Relaxed structures from a DFT study of Al on Si's site at the extrinsic stacking fault on (111) in Si (Fd-3m)

They can include metastable forms, forms that only their symmetry keeps from distorting, and reference structures, such as a clean host or a free molecule. Many lattices were held, and may come from another functional. Learned potentials proposed many of the starting structures, and made any amorphous part.

A periodic cell with the fault and a point defect at one site (1 Al and 239 Si atoms), relaxed in r2SCAN:
240
Lattice="11.54 -6.6626 0 0 13.3252 0 0 0 31.4439" pbc="T T T"
Si 5.771 -3.332 2.338
Si 9.618 -3.332 2.338
Si 0.001 0 2.338
Si 3.847 0 2.337
Si 7.694 0 2.337
Si 1.924 3.331 2.337
Si 5.77 3.331 2.338
Si 9.618 3.332 2.338
Si 0.001 6.663 2.338
Si 3.847 6.663 2.338
Si 7.695 6.662 2.338
Si 1.924 9.994 2.337
Si 7.694 -4.442 3.123
Si 1.924 -1.11 3.123
Si 5.77 -1.11 3.121
Si 9.617 -1.111 3.121
Si 0.001 2.22 3.123
Si 3.847 2.22 3.122
Si 7.694 2.221 3.121
Si 1.924 5.551 3.121
Si 5.771 5.552 3.122
Si 9.617 5.552 3.123
Si 0.001 8.884 3.123
Si 3.847 8.884 3.121
Si 7.694 -4.442 5.477
Si 1.923 -1.11 5.477
Si 5.769 -1.11 5.474
Si 9.617 -1.112 5.475
Si 0 2.221 5.477
Si 3.847 2.221 5.477
Si 7.695 2.221 5.475
Si 1.924 5.551 5.475
Si 5.771 5.553 5.475
Si 9.617 5.552 5.478
Si 0 8.884 5.477
Si 3.846 8.884 5.475
Si 9.618 -5.552 6.263
Si 3.847 -2.221 6.262
Si 7.692 -2.22 6.259
Si 1.924 1.11 6.263
Si 5.772 1.111 6.259
Si 9.617 1.108 6.259
Si 0.001 4.442 6.261
Si 3.849 4.443 6.259
Si 7.694 4.441 6.262
Si 1.924 7.771 6.259
Si 5.769 7.774 6.259
Si 0.001 11.105 6.264
Si 9.618 -5.553 8.618
Si 3.846 -2.221 8.615
Si 7.69 -2.22 8.612
Si 1.922 1.11 8.618
Si 5.772 1.112 8.612
Si 9.617 1.107 8.612
Si 0 4.442 8.615
Si 3.85 4.443 8.612
Si 7.694 4.442 8.616
Si 1.923 7.77 8.612
Si 5.767 7.775 8.612
Si 0 11.106 8.618
Si 5.769 -3.331 9.402
Si 9.612 -3.329 9.396
Si 0 0 9.414
Si 3.851 0.003 9.396
Si 7.693 0 9.401
Si 1.928 3.334 9.396
Si 5.771 3.332 9.402
Si 9.617 3.326 9.396
Si 0 6.662 9.402
Si 3.847 6.663 9.401
Si 7.69 6.665 9.396
Si 1.923 9.989 9.396
Si 9.615 -3.328 11.744
Si 3.851 0 11.745
Si 1.925 3.334 11.744
Si 9.615 3.328 11.745
Si 7.69 6.663 11.744
Si 1.925 9.991 11.744
Si 5.772 -3.332 11.756
Si 0 0 11.768
Si 7.693 0 11.754
Si 5.769 3.331 11.756
Si 0 6.664 11.756
Si 3.847 6.663 11.754
Si 7.696 -4.444 12.546
Si 1.94 -1.12 12.537
Si 5.771 -1.111 12.548
Si 9.616 -1.11 12.547
Si 0 2.239 12.537
Si 3.844 2.22 12.545
Si 7.693 2.22 12.548
Si 9.601 5.543 12.537
Si 1.924 5.553 12.548
Si 5.769 5.552 12.548
Si 0 8.886 12.546
Si 3.847 8.883 12.548
Si 7.702 -4.446 14.919
Si 1.978 -1.141 14.889
Si 5.785 -1.113 14.92
Si 9.611 -1.097 14.92
Si 3.839 2.217 14.919
Si 7.684 2.208 14.92
Si 0.001 2.283 14.889
Si 9.564 5.521 14.89
Si 1.93 5.566 14.921
Si 5.755 5.55 14.92
Si 0 8.892 14.919
Si 3.856 8.871 14.921
Si 5.776 -3.335 15.707
Si 9.621 -3.313 15.701
Al 0.001 0 15.705
Si 3.861 -0.012 15.702
Si 7.693 -0.001 15.712
Si 1.92 3.35 15.702
Si 5.765 3.328 15.707
Si 9.599 3.325 15.701
Si 0 6.668 15.707
Si 3.847 6.663 15.712
Si 7.679 6.65 15.701
Si 1.941 9.988 15.701
Si 5.771 -3.332 18.059
Si 9.62 -3.339 18.056
Si 0 0 18.112
Si 3.84 0.002 18.056
Si 7.694 0 18.061
Si 1.921 3.324 18.056
Si 5.769 3.331 18.059
Si 9.623 3.338 18.056
Si 0 6.664 18.059
Si 3.847 6.663 18.062
Si 7.702 6.664 18.056
Si 1.919 10 18.055
Si 3.845 -2.22 18.847
Si 7.698 -2.223 18.848
Si 5.767 1.108 18.848
Si 9.617 1.116 18.848
Si 0 4.44 18.847
Si 3.842 4.439 18.848
Si 7.695 4.443 18.847
Si 1.924 7.778 18.848
Si 5.775 7.77 18.848
Si 9.62 -5.554 18.875
Si 1.92 1.108 18.874
Si 0.001 11.109 18.874
Si 9.607 -5.546 21.238
Si 3.845 -2.22 21.221
Si 7.693 -2.221 21.221
Si 1.934 1.117 21.238
Si 5.77 1.111 21.221
Si 9.616 1.11 21.221
Si 0 4.441 21.221
Si 3.847 4.442 21.221
Si 7.695 4.443 21.221
Si 1.923 7.773 21.221
Si 5.77 7.773 21.221
Si 0 11.093 21.238
Si 5.769 -3.331 22.011
Si 9.616 -3.327 22.02
Si 0.001 0 22.011
Si 3.851 -0.001 22.02
Si 7.693 0 22.011
Si 1.925 3.336 22.02
Si 5.771 3.332 22.011
Si 9.614 3.328 22.02
Si 0 6.662 22.011
Si 3.847 6.663 22.011
Si 7.689 6.662 22.02
Si 1.926 9.991 22.02
Si 5.77 -3.332 24.364
Si 9.617 -3.328 24.37
Si 0 0 24.363
Si 3.85 -0.002 24.37
Si 7.693 0 24.364
Si 1.923 3.335 24.37
Si 5.77 3.332 24.364
Si 9.613 3.33 24.37
Si 0 6.663 24.364
Si 3.847 6.663 24.364
Si 7.69 6.66 24.37
Si 1.927 9.993 24.37
Si 3.847 2.221 25.15
Si 0 8.883 25.15
Si 7.693 -4.442 25.15
Si 1.923 -1.11 25.15
Si 5.772 -1.112 25.152
Si 9.616 -1.108 25.153
Si 0 2.221 25.15
Si 7.691 2.22 25.152
Si 1.923 5.555 25.153
Si 5.768 5.551 25.153
Si 9.617 5.552 25.15
Si 3.849 8.882 25.153
Si 7.694 -4.442 27.504
Si 1.924 -1.111 27.504
Si 5.772 -1.111 27.506
Si 9.617 -1.109 27.506
Si 0 2.221 27.504
Si 3.847 2.221 27.504
Si 7.692 2.22 27.506
Si 1.924 5.554 27.506
Si 5.769 5.551 27.506
Si 9.617 5.552 27.504
Si 0 8.883 27.504
Si 3.848 8.883 27.506
Si 9.617 -5.552 28.289
Si 3.847 -2.221 28.289
Si 7.695 -2.221 28.29
Si 1.924 1.11 28.288
Si 5.77 1.11 28.29
Si 9.617 1.111 28.29
Si 0 4.442 28.289
Si 3.846 4.441 28.29
Si 7.693 4.442 28.289
Si 1.924 7.774 28.29
Si 5.771 7.772 28.291
Si 0 11.104 28.288
Si 9.617 -5.553 30.643
Si 3.848 -2.221 30.643
Si 7.695 -2.221 30.644
Si 1.924 1.11 30.642
Si 5.77 1.11 30.644
Si 9.618 1.111 30.644
Si 0.001 4.442 30.643
Si 3.847 4.441 30.644
Si 7.694 4.442 30.643
Si 1.924 7.774 30.644
Si 5.771 7.773 30.644
Si 0.001 11.104 30.642
Si 5.771 -3.331 31.428
Si 9.618 -3.332 31.428
Si 0.001 0 31.428
Si 3.847 0 31.427
Si 7.694 0 31.427
Si 1.923 3.33 31.428
Si 5.77 3.331 31.428
Si 9.617 3.332 31.428
Si 0.001 6.663 31.428
Si 3.847 6.662 31.428
Si 7.695 6.662 31.428
Si 1.924 9.995 31.428

A periodic cell with the fault and a point defect at one site (1 Al and 239 Si atoms), relaxed in r2SCAN:
240
Lattice="11.54 -6.6626 0 0 13.3252 0 0 0 31.4439" pbc="T T T"
Si 5.771 -3.332 2.338
Si 9.616 -3.331 2.338
Si 0.002 0.001 2.335
Si 3.847 0 2.337
Si 7.692 0.001 2.335
Si 1.924 3.331 2.337
Si 5.77 3.331 2.337
Si 9.618 3.331 2.338
Si 0 6.663 2.338
Si 3.847 6.66 2.335
Si 7.694 6.663 2.338
Si 1.924 9.993 2.338
Si 7.694 -4.442 3.124
Si 1.924 -1.111 3.121
Si 5.77 -1.111 3.121
Si 9.614 -1.109 3.119
Si 0 2.221 3.121
Si 3.847 2.221 3.123
Si 7.694 2.221 3.121
Si 1.924 5.552 3.121
Si 5.771 5.552 3.121
Si 9.62 5.554 3.119
Si 0 8.883 3.124
Si 3.847 8.88 3.119
Si 7.694 -4.442 5.48
Si 1.924 -1.111 5.475
Si 5.771 -1.112 5.475
Si 9.613 -1.108 5.472
Si 0 2.221 5.475
Si 3.847 2.221 5.477
Si 7.694 2.221 5.475
Si 1.923 5.552 5.475
Si 5.771 5.552 5.475
Si 9.622 5.555 5.472
Si 0.001 8.884 5.479
Si 3.847 8.878 5.472
Si 9.618 -5.552 6.264
Si 7.693 -2.22 6.264
Si 11.535 -2.218 6.252
Si 1.923 1.11 6.261
Si 5.771 1.109 6.261
Si 9.616 1.111 6.264
Si 3.847 4.443 6.261
Si 7.7 4.445 6.252
Si 1.924 7.772 6.263
Si 5.77 7.772 6.264
Si 0.001 11.105 6.264
Si 3.847 11.098 6.252
Si 9.618 -5.552 8.619
Si 7.693 -2.22 8.619
Si 11.532 -2.216 8.602
Si 1.924 1.111 8.614
Si 5.77 1.11 8.614
Si 9.616 1.111 8.619
Si 3.847 4.441 8.614
Si 7.702 4.446 8.601
Si 1.924 7.772 8.619
Si 5.77 7.771 8.619
Si 0.002 11.105 8.619
Si 3.847 11.095 8.602
Si 9.617 -3.33 9.402
Si 0.003 0.001 9.407
Si 3.847 -0.016 9.385
Si 7.692 0.001 9.406
Si 1.91 3.339 9.384
Si 5.784 3.338 9.384
Si 9.617 3.333 9.403
Si -0.001 6.662 9.402
Si 3.847 6.66 9.407
Si 7.696 6.661 9.402
Si 1.925 9.993 9.402
Si 5.769 9.993 9.402
Si 3.846 0.003 11.727
Si 1.926 3.329 11.726
Si 5.769 3.33 11.726
Si 5.769 -3.328 11.756
Si 9.62 -3.333 11.756
Si 0.004 0.002 11.761
Si 7.691 0.002 11.761
Si 9.613 3.33 11.757
Si 0.003 6.659 11.756
Si 3.847 6.658 11.761
Si 7.691 6.66 11.756
Si 1.924 9.997 11.756
Si 7.693 -4.442 12.546
Si 1.932 -1.108 12.55
Si 5.762 -1.106 12.55
Si 9.616 -1.11 12.547
Si 3.848 2.221 12.479
Si 9.618 5.553 12.548
Si 0 8.883 12.546
Si 3.847 8.882 12.547
Si 0.007 2.226 12.55
Si 7.686 2.226 12.55
Si 1.923 5.542 12.551
Si 5.772 5.543 12.551
Si 7.694 -4.442 14.917
Si 11.526 -4.428 14.925
Si 5.765 -1.13 14.924
Si 9.612 -1.107 14.92
Al 3.847 2.22 14.904
Si 7.708 2.234 14.925
Si 1.904 5.557 14.925
Si 5.79 5.557 14.925
Si 9.622 5.555 14.92
Si 0 8.883 14.917
Si 3.847 8.877 14.92
Si 1.928 12.195 14.924
Si 9.602 -3.328 15.709
Si 3.847 -0.056 15.732
Si 0.009 0.004 15.705
Si 7.685 0.004 15.705
Si 11.531 0.011 15.709
Si 9.632 3.334 15.709
Si 1.876 3.358 15.732
Si 5.819 3.358 15.732
Si 3.847 6.653 15.705
Si 7.704 6.674 15.709
Si 1.92 9.98 15.708
Si 5.775 9.98 15.709
Si 9.616 -3.329 18.06
Si 0.003 0.001 18.057
Si 3.847 -0.023 18.066
Si 7.69 0.001 18.057
Si 11.538 -0.001 18.06
Si 1.904 3.342 18.065
Si 5.79 3.342 18.065
Si 9.618 3.333 18.061
Si 3.847 6.659 18.057
Si 7.696 6.661 18.06
Si 1.925 9.992 18.06
Si 5.768 9.991 18.061
Si 7.691 -2.221 18.85
Si 1.928 1.113 18.845
Si 5.766 1.113 18.845
Si 9.615 1.111 18.849
Si 3.847 4.436 18.844
Si 1.923 7.77 18.85
Si 5.771 7.77 18.85
Si 0.003 11.105 18.85
Si 9.618 -5.551 18.85
Si 11.531 -2.216 18.872
Si 7.702 4.446 18.871
Si 3.847 11.094 18.871
Si 9.618 -5.551 21.223
Si 7.692 -2.221 21.222
Si 11.533 -2.217 21.236
Si 1.923 1.11 21.217
Si 5.77 1.11 21.217
Si 9.616 1.111 21.222
Si 3.847 4.442 21.217
Si 7.701 4.446 21.236
Si 1.923 7.771 21.223
Si 5.771 7.771 21.222
Si 0.001 11.104 21.223
Si 3.846 11.095 21.236
Si 9.612 -3.332 22.019
Si 0.002 0 22.012
Si 3.847 -0.001 22.011
Si 7.691 0 22.012
Si 11.538 0.003 22.019
Si 1.923 3.331 22.011
Si 5.771 3.331 22.01
Si 9.621 3.33 22.019
Si 3.847 6.66 22.012
Si 7.695 6.666 22.019
Si 1.921 9.99 22.019
Si 5.772 9.99 22.018
Si 5.772 -3.333 24.369
Si 9.615 -3.333 24.37
Si 0 0 24.364
Si 3.846 0 24.363
Si 7.693 0 24.364
Si 1.923 3.331 24.363
Si 5.77 3.331 24.363
Si 9.619 3.33 24.369
Si 0 6.664 24.369
Si 3.847 6.662 24.364
Si 7.693 6.665 24.369
Si 1.921 9.992 24.369
Si 1.924 -1.111 25.149
Si 5.77 -1.11 25.149
Si 0 2.22 25.149
Si 3.847 2.221 25.148
Si 7.693 2.221 25.149
Si 1.923 5.551 25.149
Si 5.77 5.552 25.149
Si 7.693 -4.442 25.157
Si 9.616 -1.111 25.151
Si 9.617 5.552 25.151
Si 0 8.883 25.157
Si 3.847 8.883 25.151
Si 7.693 -4.442 27.509
Si 1.923 -1.111 27.503
Si 5.77 -1.111 27.503
Si 9.616 -1.111 27.505
Si 0 2.221 27.503
Si 3.847 2.221 27.501
Si 7.693 2.221 27.503
Si 1.923 5.552 27.503
Si 5.77 5.552 27.503
Si 9.617 5.552 27.505
Si 0 8.883 27.509
Si 3.847 8.883 27.505
Si 9.618 -5.552 28.29
Si 3.847 -2.221 28.288
Si 7.693 -2.22 28.29
Si 1.924 1.11 28.287
Si 5.77 1.11 28.287
Si 9.616 1.11 28.29
Si 0 4.441 28.288
Si 3.847 4.441 28.287
Si 7.693 4.442 28.288
Si 1.924 7.772 28.29
Si 5.77 7.772 28.29
Si 0 11.105 28.29
Si 9.617 -5.552 30.643
Si 3.847 -2.221 30.643
Si 7.693 -2.221 30.643
Si 1.924 1.111 30.641
Si 5.769 1.111 30.641
Si 9.616 1.11 30.643
Si 0 4.442 30.643
Si 3.847 4.441 30.641
Si 7.694 4.442 30.643
Si 1.924 7.772 30.643
Si 5.77 7.772 30.643
Si 0.001 11.105 30.643
Si 5.77 -3.332 31.428
Si 9.616 -3.331 31.428
Si 0.002 0.001 31.426
Si 3.847 0 31.427
Si 7.692 0.001 31.426
Si 1.924 3.331 31.427
Si 5.77 3.331 31.427
Si 9.617 3.331 31.427
Si 0 6.662 31.428
Si 3.847 6.661 31.426
Si 7.694 6.663 31.428
Si 1.924 9.993 31.427

A periodic cell with the fault and a point defect at one site (1 Al and 239 Si atoms), relaxed in r2SCAN:
240
Lattice="11.54 -6.6626 0 0 13.3252 0 0 0 31.4439" pbc="T T T"
Si 5.77 -3.332 2.338
Si 9.616 -3.332 2.338
Si 0.002 0 2.332
Si 3.847 0 2.337
Si 7.691 0.001 2.333
Si 1.924 3.33 2.337
Si 5.769 3.33 2.337
Si 9.617 3.33 2.337
Si 0 6.662 2.338
Si 3.847 6.659 2.333
Si 7.693 6.662 2.337
Si 1.923 9.993 2.337
Si 7.693 -4.443 3.124
Si 1.923 -1.111 3.121
Si 5.77 -1.111 3.121
Si 9.613 -1.109 3.117
Si 0 2.22 3.121
Si 3.846 2.22 3.125
Si 7.693 2.22 3.122
Si 1.924 5.551 3.121
Si 5.769 5.551 3.122
Si 9.62 5.553 3.116
Si 0 8.883 3.123
Si 3.847 8.879 3.117
Si 7.693 -4.442 5.479
Si 1.924 -1.111 5.475
Si 5.769 -1.111 5.475
Si 9.61 -1.107 5.469
Si 0.001 2.22 5.475
Si 3.846 2.22 5.48
Si 7.693 2.22 5.476
Si 1.924 5.55 5.475
Si 5.77 5.55 5.476
Si 9.623 5.555 5.468
Si 0 8.882 5.478
Si 3.847 8.875 5.468
Si 11.532 -2.217 6.248
Si 7.702 4.446 6.248
Si 3.847 11.094 6.248
Si 9.618 -5.552 6.262
Si 7.692 -2.221 6.263
Si 1.923 1.109 6.268
Si 5.77 1.11 6.267
Si 9.615 1.111 6.263
Si 3.847 4.441 6.268
Si 1.924 7.77 6.263
Si 5.77 7.77 6.263
Si 0.002 11.104 6.262
Si 9.619 -5.552 8.617
Si 7.692 -2.22 8.618
Si 11.532 -2.217 8.595
Si 1.928 1.112 8.622
Si 5.765 1.112 8.622
Si 9.615 1.111 8.618
Si 3.847 4.435 8.622
Si 7.701 4.446 8.596
Si 1.924 7.77 8.618
Si 5.77 7.77 8.618
Si 0.002 11.105 8.618
Si 3.847 11.094 8.595
Si 9.616 -3.329 9.402
Si 0.003 0.001 9.406
Si 3.847 -0.024 9.396
Si 7.69 0.002 9.407
Si 11.538 -0.002 9.402
Si 1.903 3.342 9.396
Si 5.79 3.341 9.396
Si 9.617 3.333 9.402
Si 3.846 6.658 9.407
Si 7.696 6.661 9.402
Si 1.925 9.992 9.402
Si 5.768 9.992 9.402
Si 3.846 -0.056 11.732
Si 1.875 3.359 11.732
Si 5.818 3.36 11.732
Si 9.602 -3.329 11.756
Si 0.009 0.005 11.76
Si 7.685 0.005 11.761
Si 11.529 0.01 11.756
Si 9.631 3.334 11.756
Si 3.847 6.651 11.761
Si 7.704 6.672 11.756
Si 1.919 9.979 11.757
Si 5.775 9.979 11.757
Si 7.694 -4.443 12.548
Si 11.526 -4.428 12.541
Si 5.765 -1.131 12.54
Si 9.611 -1.108 12.545
Si 7.708 2.235 12.54
Si 1.903 5.557 12.541
Si 5.79 5.558 12.542
Si 9.623 5.555 12.546
Si 0 8.883 12.548
Si 3.847 8.876 12.545
Si 1.928 12.194 12.54
Al 3.847 2.221 12.558
Si 7.693 -4.442 14.92
Si 1.931 -1.107 14.915
Si 5.761 -1.106 14.914
Si 9.616 -1.11 14.918
Si 0.007 2.226 14.915
Si 7.686 2.226 14.915
Si 1.923 5.542 14.915
Si 5.771 5.543 14.916
Si 9.618 5.553 14.918
Si 0 8.883 14.92
Si 3.847 8.882 14.918
Si 3.847 2.221 14.984
Si 5.769 -3.327 15.708
Si 9.62 -3.332 15.709
Si 0.003 0.002 15.704
Si 3.846 0.004 15.738
Si 7.69 0.001 15.704
Si 1.926 3.329 15.737
Si 5.768 3.329 15.737
Si 9.613 3.33 15.709
Si 0.003 6.66 15.708
Si 3.847 6.659 15.705
Si 7.691 6.66 15.709
Si 1.924 9.997 15.708
Si 9.617 -3.33 18.06
Si 0.002 0.001 18.056
Si 3.847 -0.015 18.077
Si 7.691 0.001 18.057
Si 11.538 0 18.06
Si 1.91 3.338 18.077
Si 5.783 3.338 18.077
Si 9.617 3.333 18.06
Si 3.847 6.66 18.057
Si 7.695 6.661 18.06
Si 1.925 9.993 18.06
Si 5.769 9.992 18.06
Si 9.618 -5.551 18.848
Si 7.692 -2.221 18.848
Si 9.615 1.111 18.848
Si 1.923 7.772 18.848
Si 5.77 7.771 18.848
Si 0.002 11.105 18.848
Si 11.532 -2.216 18.864
Si 1.924 1.111 18.853
Si 5.77 1.11 18.853
Si 3.847 4.441 18.852
Si 7.701 4.446 18.865
Si 3.847 11.095 18.865
Si 9.617 -5.552 21.221
Si 7.693 -2.221 21.222
Si 11.535 -2.218 21.232
Si 1.923 1.109 21.224
Si 5.771 1.109 21.225
Si 9.616 1.111 21.222
Si 3.847 4.442 21.224
Si 7.698 4.444 21.232
Si 1.923 7.772 21.221
Si 5.77 7.772 21.221
Si 0.001 11.104 21.221
Si 3.847 11.098 21.232
Si 9.614 -3.332 22.016
Si 0 -0.001 22.013
Si 3.847 -0.002 22.013
Si 7.694 -0.001 22.013
Si 1.922 3.331 22.013
Si 5.771 3.331 22.013
Si 9.62 3.33 22.016
Si -0.001 6.665 22.015
Si 3.847 6.663 22.013
Si 7.694 6.665 22.016
Si 1.921 9.991 22.015
Si 5.772 9.991 22.015
Si 5.771 -3.333 24.367
Si 9.615 -3.332 24.367
Si 3.847 -0.001 24.365
Si 7.694 -0.001 24.365
Si 1.923 3.331 24.364
Si 5.77 3.331 24.364
Si 9.618 3.33 24.367
Si -0.001 6.664 24.367
Si 3.846 6.663 24.365
Si 7.693 6.664 24.367
Si 1.922 9.992 24.367
Si -0.001 13.324 24.365
Si 1.923 -1.111 25.149
Si 5.77 -1.111 25.149
Si 0 2.22 25.149
Si 3.846 2.22 25.147
Si 7.693 2.22 25.149
Si 1.923 5.552 25.149
Si 5.77 5.552 25.149
Si 9.616 5.552 25.15
Si 7.693 -4.442 25.154
Si 9.617 -1.111 25.151
Si 0 8.883 25.154
Si 3.846 8.883 25.15
Si 7.693 -4.442 27.506
Si 1.923 -1.111 27.503
Si 5.77 -1.111 27.503
Si 9.616 -1.111 27.504
Si 0 2.221 27.503
Si 3.847 2.22 27.501
Si 7.693 2.22 27.503
Si 1.923 5.552 27.503
Si 5.77 5.552 27.503
Si 9.616 5.552 27.504
Si 0 8.883 27.506
Si 3.846 8.883 27.504
Si 9.617 -5.553 28.288
Si 3.846 -2.221 28.288
Si 7.693 -2.221 28.289
Si 1.924 1.11 28.286
Si 5.769 1.11 28.287
Si 9.616 1.11 28.289
Si 0 4.441 28.288
Si 3.846 4.441 28.286
Si 7.693 4.441 28.288
Si 1.923 7.772 28.289
Si 5.769 7.772 28.289
Si 0 11.104 28.288
Si 9.616 -5.553 30.642
Si 3.847 -2.221 30.643
Si 7.693 -2.221 30.643
Si 1.924 1.11 30.639
Si 5.769 1.111 30.64
Si 9.616 1.11 30.643
Si 0 4.441 30.643
Si 3.846 4.44 30.64
Si 7.693 4.441 30.643
Si 1.923 7.772 30.642
Si 5.77 7.772 30.642
Si 0 11.104 30.642
Si 5.77 -3.332 31.428
Si 9.616 -3.332 31.427
Si 0.001 0 31.424
Si 3.846 0 31.427
Si 7.692 0 31.424
Si 1.924 3.33 31.426
Si 5.769 3.331 31.427
Si 9.616 3.331 31.427
Si 0 6.662 31.427
Si 3.846 6.66 31.424
Si 7.693 6.662 31.427
Si 1.923 9.993 31.427

A periodic cell with the fault and a point defect at one site (1 Al and 239 Si atoms), relaxed in r2SCAN:
240
Lattice="11.54 -6.6626 0 0 13.3252 0 0 0 31.4439" pbc="T T T"
Si 5.766 -3.33 2.332
Si 9.616 -3.331 2.336
Si 0 -0.001 2.339
Si 3.847 -0.001 2.336
Si 7.693 -0.001 2.338
Si 1.924 3.331 2.335
Si 5.774 3.333 2.332
Si 9.616 3.33 2.335
Si 0 6.658 2.331
Si 3.847 6.662 2.338
Si 7.693 6.662 2.336
Si 1.924 9.993 2.335
Si 7.689 -4.44 3.112
Si 1.924 -1.111 3.122
Si 5.77 -1.111 3.123
Si 9.617 -1.111 3.123
Si 0 2.222 3.122
Si 3.851 2.223 3.112
Si 7.694 2.22 3.123
Si 1.923 5.551 3.123
Si 5.77 5.551 3.123
Si 9.616 5.551 3.122
Si 0 8.877 3.111
Si 3.846 8.883 3.123
Si 7.686 -4.438 5.462
Si 1.923 -1.111 5.476
Si 5.77 -1.111 5.479
Si 9.616 -1.111 5.478
Si 0 2.22 5.476
Si 3.854 2.225 5.462
Si 7.694 2.22 5.478
Si 1.923 5.551 5.478
Si 5.77 5.552 5.479
Si 9.617 5.552 5.476
Si 0 8.874 5.462
Si 3.846 8.883 5.479
Si 9.603 -5.545 6.247
Si 1.937 1.118 6.247
Si 0 11.088 6.247
Si 3.846 -2.221 6.266
Si 7.693 -2.223 6.262
Si 5.769 1.111 6.262
Si 9.618 1.11 6.262
Si 0 4.441 6.265
Si 3.847 4.44 6.262
Si 7.694 4.441 6.265
Si 1.922 7.773 6.262
Si 5.77 7.773 6.262
Si 9.619 -5.554 8.592
Si 3.845 -2.22 8.622
Si 7.697 -2.225 8.618
Si 1.921 1.109 8.592
Si 5.765 1.108 8.618
Si 9.617 1.116 8.619
Si 0 4.44 8.621
Si 3.842 4.438 8.619
Si 7.694 4.442 8.621
Si 1.923 7.778 8.618
Si 5.774 7.771 8.618
Si 0 11.107 8.592
Si 0 0 9.343
Si 5.771 -3.333 9.404
Si 9.619 -3.339 9.407
Si 3.839 0.002 9.407
Si 7.693 -0.001 9.399
Si 1.921 3.324 9.407
Si 5.768 3.33 9.404
Si 9.622 3.337 9.407
Si 0 6.664 9.404
Si 3.846 6.662 9.399
Si 7.701 6.664 9.406
Si 1.918 9.999 9.407
Si 5.775 -3.335 11.759
Si 9.62 -3.314 11.763
Al 0 0 11.753
Si 3.861 -0.013 11.764
Si 7.694 0 11.751
Si 1.92 3.349 11.764
Si 5.764 3.328 11.759
Si 9.599 3.325 11.764
Si 0 6.668 11.758
Si 3.847 6.662 11.752
Si 7.679 6.65 11.763
Si 1.941 9.988 11.764
Si 7.701 -4.447 12.547
Si 5.786 -1.113 12.545
Si 9.611 -1.097 12.544
Si 3.839 2.216 12.547
Si 7.684 2.209 12.545
Si 1.929 5.566 12.545
Si 5.755 5.55 12.545
Si 0 8.892 12.546
Si 3.856 8.87 12.545
Si 1.976 -1.141 12.575
Si 0 2.281 12.575
Si 9.564 5.522 12.575
Si 7.697 -4.444 14.92
Si 1.939 -1.12 14.928
Si 5.772 -1.111 14.917
Si 9.616 -1.11 14.916
Si 0.001 2.238 14.928
Si 3.845 2.219 14.919
Si 7.694 2.219 14.917
Si 9.602 5.542 14.928
Si 1.925 5.553 14.917
Si 5.769 5.551 14.917
Si 0.001 8.886 14.919
Si 3.847 8.881 14.917
Si 5.772 -3.333 15.709
Si 9.616 -3.329 15.72
Si 0.001 -0.001 15.697
Si 3.851 -0.001 15.72
Si 7.694 -0.001 15.711
Si 1.926 3.334 15.72
Si 5.769 3.329 15.709
Si 9.615 3.327 15.72
Si 0 6.664 15.708
Si 3.847 6.662 15.712
Si 7.69 6.662 15.719
Si 1.926 9.99 15.72
Si 0 -0.001 18.049
Si 5.769 -3.332 18.06
Si 9.613 -3.33 18.066
Si 3.852 0.002 18.066
Si 7.694 -0.001 18.062
Si 1.928 3.333 18.066
Si 5.772 3.331 18.06
Si 9.618 3.326 18.066
Si 0 6.66 18.06
Si 3.847 6.662 18.062
Si 7.69 6.665 18.066
Si 1.924 9.988 18.066
Si 9.618 -5.553 18.849
Si 1.923 1.109 18.848
Si 0.001 11.105 18.849
Si 3.847 -2.222 18.851
Si 7.691 -2.22 18.855
Si 5.774 1.112 18.855
Si 9.618 1.106 18.855
Si 0.001 4.44 18.851
Si 3.851 4.442 18.855
Si 7.695 4.441 18.851
Si 1.923 7.769 18.855
Si 5.768 7.774 18.855
Si 9.617 -5.553 21.221
Si 3.847 -2.222 21.223
Si 7.692 -2.221 21.226
Si 1.924 1.11 21.221
Si 5.772 1.111 21.226
Si 9.617 1.108 21.225
Si 0 4.441 21.223
Si 3.849 4.442 21.226
Si 7.694 4.441 21.223
Si 1.923 7.77 21.226
Si 5.769 7.774 21.226
Si 0 11.104 21.221
Si 5.769 -3.331 22.016
Si 9.616 -3.332 22.012
Si 0 -0.001 22.01
Si 3.847 0 22.012
Si 7.694 0 22.015
Si 1.924 3.33 22.011
Si 5.771 3.332 22.015
Si 9.617 3.331 22.011
Si 0 6.661 22.015
Si 3.847 6.662 22.015
Si 7.694 6.663 22.012
Si 1.923 9.993 22.012
Si 5.769 -3.331 24.367
Si 9.616 -3.332 24.364
Si 0 0 24.362
Si 3.846 0 24.364
Si 7.693 0 24.366
Si 1.923 3.331 24.363
Si 5.77 3.331 24.366
Si 9.617 3.331 24.364
Si 0 6.662 24.366
Si 3.847 6.662 24.366
Si 7.693 6.663 24.364
Si 1.923 9.994 24.364
Si 7.693 -4.442 25.15
Si 1.923 -1.11 25.147
Si 5.769 -1.11 25.15
Si 9.616 -1.111 25.149
Si 0 2.22 25.147
Si 3.846 2.221 25.149
Si 7.694 2.221 25.149
Si 1.923 5.551 25.149
Si 5.77 5.552 25.15
Si 9.617 5.552 25.147
Si 0 8.883 25.149
Si 3.846 8.883 25.15
Si 7.693 -4.442 27.504
Si 1.923 -1.11 27.501
Si 5.77 -1.11 27.503
Si 9.616 -1.111 27.503
Si 0 2.22 27.501
Si 3.847 2.22 27.503
Si 7.694 2.221 27.503
Si 1.923 5.552 27.503
Si 5.77 5.552 27.503
Si 9.617 5.552 27.501
Si 0 8.883 27.503
Si 3.846 8.883 27.503
Si 9.617 -5.553 28.287
Si 3.845 -2.221 28.286
Si 7.693 -2.221 28.288
Si 1.923 1.11 28.287
Si 5.77 1.11 28.288
Si 9.617 1.11 28.287
Si 0 4.44 28.285
Si 3.847 4.441 28.288
Si 7.694 4.442 28.286
Si 1.923 7.772 28.287
Si 5.77 7.773 28.288
Si 0 11.104 28.287
Si 9.617 -5.553 30.642
Si 3.846 -2.221 30.639
Si 7.693 -2.221 30.642
Si 1.923 1.11 30.641
Si 5.77 1.11 30.642
Si 9.617 1.11 30.641
Si 0 4.44 30.638
Si 3.847 4.442 30.642
Si 7.694 4.442 30.639
Si 1.924 7.772 30.641
Si 5.77 7.773 30.642
Si 0 11.104 30.641
Si 5.768 -3.33 31.424
Si 9.617 -3.331 31.426
Si 0 0 31.428
Si 3.846 -0.001 31.426
Si 7.694 0 31.428
Si 1.923 3.331 31.425
Si 5.772 3.332 31.423
Si 9.616 3.331 31.425
Si 0 6.66 31.423
Si 3.846 6.662 31.428
Si 7.693 6.662 31.426
Si 1.923 9.994 31.425
